Relaxed surfaces of Ga2SbP (R3m)

Miller indices refer to the conventional cell with roughly a = 4.1 Å, c = 19.9 Å. A slab's termination, or an adsorbate's site, needn't be the most stable one. Unless it was free, the lattice is the bulk crystal's, which may come from another functional.

A (11-20) slab (14 Ga, 7 P and 7 Sb atoms), relaxed in r2SCAN+rVV10:
28
Lattice="7.0678 0 0 2.3559 6.6949 0 0 0 26.5218" pbc="T T F"
Sb 7.197 2.706 6.617
P 4.735 6.11 7.249
Ga 5.008 3.818 7.462
Ga 0.253 0.306 7.775
Ga 8.131 3.609 8.951
Sb 3.46 2.628 9.117
P 8.159 5.968 9.297
Ga 5.829 6.691 9.278
Sb 7.024 2.64 11.133
Ga 4.641 3.64 11.198
P 4.65 5.987 11.279
Ga 9.368 6.677 11.291
Sb 3.484 2.619 13.261
Ga 8.173 3.606 13.261
P 8.169 5.968 13.261
Ga 5.825 6.677 13.261
P 4.65 5.987 15.243
Ga 9.368 6.677 15.23
Ga 4.641 3.64 15.324
Sb 7.024 2.64 15.389
P 8.159 5.968 17.225
Ga 5.829 6.691 17.244
Sb 3.46 2.628 17.405
Ga 8.131 3.609 17.571
Ga 0.253 0.306 18.747
Ga 5.008 3.818 19.06
P 4.735 6.11 19.273
Sb 7.197 2.706 19.905

A (01-18) slab (14 Ga, 7 P and 7 Sb atoms), relaxed in r2SCAN+rVV10 with the first 12 atoms held:
28
Lattice="4.0806 0 0 0 11.5598 0 0 0 26.8003" pbc="T T F"
Ga 0 5.82 11.233
P 2.04 4.452 11.342
Sb 2.04 10.229 11.337
Ga 0 0.211 11.474
Ga 2.04 2.939 13.28
P 0 1.571 13.389
Sb 0 7.348 13.384
Ga 2.04 8.89 13.52
Ga 0 0.058 15.327
Sb 2.04 4.467 15.431
P 2.04 10.25 15.435
Ga 0 6.009 15.567
Sb 2.04 4.439 6.834
P 2.04 9.886 7.259
Ga 0 5.737 7.676
Ga 0 11.007 7.801
Ga 2.04 3.257 9.248
Ga 2.04 8.611 9.25
Sb 0 1.639 9.26
P 0 7.31 9.37
P 0 7.526 17.349
Ga 2.04 8.838 17.402
Sb 0 1.523 17.578
Ga 2.04 3.136 17.7
Ga 0 5.726 18.846
Ga 0 11.106 19.247
P 2.04 4.684 19.489
Sb 2.04 9.704 19.942

A (11-29) slab (14 Ga, 7 P and 7 Sb atoms), relaxed in r2SCAN+rVV10 with the first 10 atoms held:
28
Lattice="7.0678 0 0 -1.178 9.0712 0 0 0 24.5463" pbc="T T F"
Ga 3.534 9.034 10.829
P 1.178 3.073 10.908
Ga 5.89 3.592 11.383
Sb 2.356 6.916 11.657
Ga 0 7.657 12.335
P 4.712 1.696 12.414
Ga 2.356 2.216 12.889
Sb 5.89 5.539 13.163
Ga 3.534 6.28 13.841
P 1.178 0.32 13.92
Sb 0.397 3.004 7.065
P 1.02 5.348 7.937
Ga 5.164 2.596 8.192
Sb 3.7 0.47 8.408
Ga 6.206 6.069 9.043
Ga 1.403 1.546 9.093
P 4.592 4.435 9.519
Ga 2.244 4.935 9.931
Sb -1.088 8.47 10.074
Ga 5.882 1.035 14.455
Sb 2.394 4.09 14.764
P 3.516 8.144 15.348
Ga 0.004 4.831 15.459
Ga 1.138 8.168 15.545
Ga 4.269 4.205 16.541
Sb 6.23 2.554 16.641
Ga 4.855 6.646 16.619
P 0.084 6.715 16.965

A (11-26) slab (14 Ga, 7 P and 7 Sb atoms), relaxed in r2SCAN+rVV10 with the first 12 atoms held:
28
Lattice="7.0678 0 0 2.3559 7.8405 0 0 0 25.2556" pbc="T T F"
P 4.712 0.901 10.627
Sb 5.89 4.816 10.624
Ga 2.356 1.501 10.993
Ga 3.534 5.673 11.147
Sb 2.356 3.754 12.367
P 3.534 7.679 12.37
Ga 5.89 0.44 12.736
Ga 7.068 4.611 12.889
Sb 5.89 2.692 14.109
P 7.068 6.617 14.112
Ga 4.712 7.218 14.478
Ga 3.534 3.55 14.631
Sb 3.966 0.035 6.801
P 4.562 2.508 7.215
Ga 3.992 7.792 7.886
Ga 2.673 3.4 8.161
Sb 2.366 5.942 8.751
P 1.044 1.929 8.975
Ga 6.939 6.834 9.233
Ga 5.747 2.531 9.295
P 3.461 5.63 15.747
Sb 2.371 1.592 15.925
Ga 8.159 6.292 16.282
Ga 7.063 2.478 16.521
Ga 4.888 4.493 17.279
Ga 4.276 2.079 17.645
P 7.15 4.598 17.576
Sb 6.199 0.436 18.042
